Relaxed surfaces of ScAlO3 (P63/mmc)

Miller indices refer to the conventional cell with roughly a = 3.2 Å, c = 11.5 Å. A slab's termination, or an adsorbate's site, needn't be the most stable one. Unless it was free, the lattice is the bulk crystal's, which may come from another functional.

A (10-10) slab (8 Al, 24 O and 8 Sc atoms), relaxed in r2SCAN with the first 14 atoms held:
40
Lattice="3.2204 0 0 0 11.5206 0 0 0 25.1261" pbc="T T F"
Sc 0 0 11.169
O 0 2.88 11.169
Sc 0 5.76 11.169
O 0 8.64 11.169
O 1.61 1.016 12.098
Al 1.61 2.88 12.098
O 1.61 4.745 12.098
O 0 6.776 13.028
Al 0 8.64 13.028
O 0 10.505 13.028
Sc 1.61 0 13.958
O 1.61 2.88 13.958
Sc 1.61 5.76 13.958
O 1.61 8.64 13.958
O 0 6.9 7.386
O 0 10.38 7.386
Al 0 8.64 7.709
Sc 1.61 5.898 8.39
Sc 1.61 11.382 8.39
O 1.61 2.88 8.528
O 1.61 8.64 8.537
O 0 0.884 9.244
Al 0 2.88 9.245
O 0 4.876 9.244
O 1.61 6.788 10.265
Al 1.61 8.64 10.339
O 1.61 10.493 10.265
Al 0 2.88 14.787
O 0 1.027 14.861
O 0 4.733 14.861
O 1.61 6.645 15.882
Al 1.61 8.64 15.881
O 1.61 10.636 15.882
O 0 2.88 16.589
O 0 8.64 16.598
Sc 0 0.138 16.736
Sc 0 5.622 16.736
Al 1.61 2.88 17.417
O 1.61 1.14 17.74
O 1.61 4.62 17.74

A (21-30) slab (20 Al, 60 O and 20 Sc atoms), relaxed in r2SCAN:
100
Lattice="8.5203 0 0 0 11.5206 0 0 0 25.0898" pbc="T T F"
O 0.566 10.33 7.252
O 0.757 6.781 7.476
Al 0.82 8.563 7.67
O 2.257 3.2 7.814
Sc 2.383 5.426 7.927
O 2.524 8.945 7.935
Sc 2.392 11.17 7.916
O 3.962 1.074 8.005
O 4.313 4.632 8.086
Al 3.939 2.868 8.243
O 6.252 6.886 8.455
O 6.022 10.344 8.455
O 7.881 3.202 8.82
Al 6.208 8.616 8.776
Sc 7.924 11.085 8.832
Sc 7.906 5.635 8.883
O 1.125 0.904 8.985
O 8.032 8.807 8.978
Al 1.07 2.843 9.082
O 1.219 4.803 9.367
O 3.056 6.762 9.36
Al 3.122 8.659 9.578
Sc 4.907 0.199 9.722
Sc 4.906 5.861 9.719
O 3.096 10.558 9.702
O 4.841 2.718 9.851
O 6.804 0.987 10.002
O 4.882 8.525 10.003
Al 6.688 2.907 10.096
O 6.586 4.795 10.294
O 8.477 6.799 10.511
Al 0.082 8.657 10.708
O 0.089 10.507 10.716
O 1.789 2.652 10.851
Sc 1.851 0.264 10.963
Sc 1.852 6 10.952
O 1.9 8.431 10.987
Al 3.632 2.882 11.244
O 3.579 4.737 11.165
O 3.743 1.026 11.368
O 5.589 10.512 11.574
O 5.387 6.789 11.715
Al 5.498 8.653 11.728
O 7.265 2.695 11.886
Sc 7.282 0.212 11.993
Sc 7.27 5.963 12.027
O 7.333 8.474 12.036
O 0.577 4.751 12.2
Al 0.564 2.897 12.259
O 0.634 1.041 12.458
O 2.424 10.472 12.566
O 2.481 6.762 12.824
Al 2.494 8.615 12.765
O 4.245 3.039 12.988
Sc 4.309 5.55 12.997
Sc 4.297 11.301 13.031
O 4.313 8.817 13.138
Al 6.081 2.859 13.296
O 6.191 4.724 13.309
O 5.99 1.001 13.45
O 7.836 10.486 13.656
Al 7.946 8.63 13.78
O 7.999 6.776 13.859
O 1.158 3.081 14.037
Sc 1.206 5.513 14.072
Sc 1.207 11.249 14.061
O 1.269 8.861 14.173
O 2.969 1.005 14.308
Al 2.976 2.855 14.316
O 3.101 4.714 14.514
O 4.992 6.718 14.73
Al 4.89 8.606 14.928
O 6.697 2.988 15.021
O 4.774 10.526 15.022
O 6.737 8.795 15.173
O 8.482 0.955 15.322
Sc 6.673 5.652 15.306
Sc 6.671 11.314 15.302
Al 8.456 2.854 15.446
O 0.002 4.751 15.664
O 1.84 6.71 15.657
Al 1.989 8.67 15.942
O 3.546 2.706 16.046
O 1.933 10.608 16.039
Sc 3.672 5.878 16.141
Sc 3.654 0.428 16.192
Al 5.371 2.897 16.248
O 3.698 8.311 16.204
O 5.556 1.169 16.569
O 5.327 4.627 16.569
Al 7.639 8.645 16.781
O 7.265 6.881 16.938
O 7.617 10.439 17.019
Sc 0.666 0.343 17.108
O 0.534 2.568 17.089
Sc 0.675 6.087 17.097
O 0.801 8.313 17.21
Al 2.238 2.95 17.354
O 2.302 4.732 17.548
O 2.492 1.183 17.772

A (20-21) slab (16 Al, 48 O and 16 Sc atoms), relaxed in r2SCAN with the first 35 atoms held:
80
Lattice="3.2204 0 0 1.6102 23.2093 0 0 0 27.1286" pbc="T T F"
Sc 3.22 10.767 11.264
O 1.61 3.928 11.372
Al 1.61 19.456 11.379
O 3.22 13.626 11.61
O 1.61 21.307 11.603
Sc 3.22 16.485 11.956
O 1.61 11.663 12.309
O 3.22 19.345 12.302
O 3.22 5.833 12.539
Al 1.61 13.514 12.533
Sc 3.22 22.204 12.648
Al 3.22 7.684 12.763
O 1.61 15.365 12.757
O 1.61 1.854 12.994
O 3.22 9.535 12.987
Sc 1.61 4.713 13.34
O 1.61 7.572 13.686
O 1.61 23.1 13.693
Al 3.22 1.742 13.917
O 3.22 17.27 13.924
Sc 1.61 10.432 14.032
O 3.22 3.593 14.141
Al 3.22 19.121 14.148
O 1.61 13.291 14.378
O 3.22 20.972 14.372
Sc 1.61 16.15 14.725
O 3.22 11.328 15.077
O 1.61 19.01 15.071
O 1.61 5.498 15.308
Al 3.22 13.179 15.301
Sc 1.61 21.869 15.417
Al 1.61 7.349 15.532
O 3.22 15.03 15.525
O 3.22 1.519 15.763
O 1.61 9.2 15.756
O 3.22 10.096 7.648
Sc 1.61 10.84 8.404
O 3.22 17.982 8.383
O 3.22 21.492 8.678
Al 3.22 19.692 8.799
O 1.61 14.175 8.982
Sc 1.61 16.708 9.189
O 3.22 11.958 9.605
O 1.61 19.749 9.629
Al 3.22 13.81 9.695
O 1.61 6.157 9.757
Sc 1.61 22.294 9.799
O 3.22 15.808 10.049
Al 1.61 7.889 10.189
O 1.61 9.682 10.213
O 3.22 2.211 10.311
Sc 3.22 5.006 10.567
O 1.61 0.092 10.806
Al 1.61 2.024 11.027
O 3.22 7.825 11.003
O 1.61 17.621 11.144
Sc 3.22 4.396 16.072
O 3.22 7.209 16.437
O 3.22 22.754 16.5
Al 1.61 1.381 16.564
Sc 3.22 10.193 16.788
O 1.61 16.824 16.837
O 1.61 3.242 16.852
Al 1.61 18.777 16.968
O 3.22 12.97 17.066
O 1.61 20.723 17.144
Sc 3.22 15.642 17.488
O 3.22 18.843 17.741
O 1.61 11.065 17.86
Al 1.61 12.847 17.863
Al 3.22 6.756 18.233
Sc 3.22 21.435 18.152
O 3.22 4.938 18.277
O 1.61 1.281 18.386
O 1.61 14.534 18.389
O 1.61 7.253 18.701
Sc 1.61 3.592 18.858
Al 3.22 0.974 19.187
O 1.61 22.444 19.246
O 3.22 2.644 19.814

A (10-12) slab (10 Al, 30 O and 10 Sc atoms), relaxed in r2SCAN with the first 18 atoms held:
50
Lattice="3.2204 0 0 0 12.7998 0 0 0 27.4993" pbc="T T F"
O 0 0.219 11.634
Al 0 4.536 11.658
O 1.61 4.131 12.495
O 0 6.214 12.47
O 1.61 8.447 12.519
O 0 10.531 12.495
Al 1.61 10.126 13.331
O 1.61 1.642 13.355
Sc 0 0.323 13.75
Sc 1.61 6.723 13.75
O 1.61 11.804 14.144
Al 1.61 3.321 14.168
O 0 2.915 15.005
O 1.61 4.999 14.981
O 0 7.232 15.029
O 1.61 9.315 15.005
Al 0 8.91 15.841
O 0 0.427 15.866
O 0 8.125 7.717
O 0 12.403 7.831
O 1.61 4.288 8.213
Al 1.61 12.725 8.421
Sc 1.61 8.849 8.516
Sc 0 3.109 8.815
O 1.61 1.661 8.969
Al 1.61 5.712 9.263
O 0 5.204 9.979
O 1.61 7.324 9.97
O 0 9.658 9.966
O 1.61 11.835 10.034
O 0 2.847 10.842
Al 0 11.312 10.754
Sc 1.61 1.462 11.199
Sc 0 8.071 11.241
Sc 0 5.375 16.258
Sc 1.61 11.985 16.301
Al 0 2.134 16.746
O 0 10.599 16.658
O 1.61 1.611 17.465
O 0 3.788 17.533
O 1.61 6.122 17.529
O 0 8.242 17.521
Al 1.61 7.734 18.237
O 1.61 11.785 18.53
Sc 0 10.337 18.684
Sc 1.61 4.597 18.984
Al 1.61 0.722 19.078
O 1.61 9.158 19.286
O 0 1.043 19.668
O 0 5.321 19.782
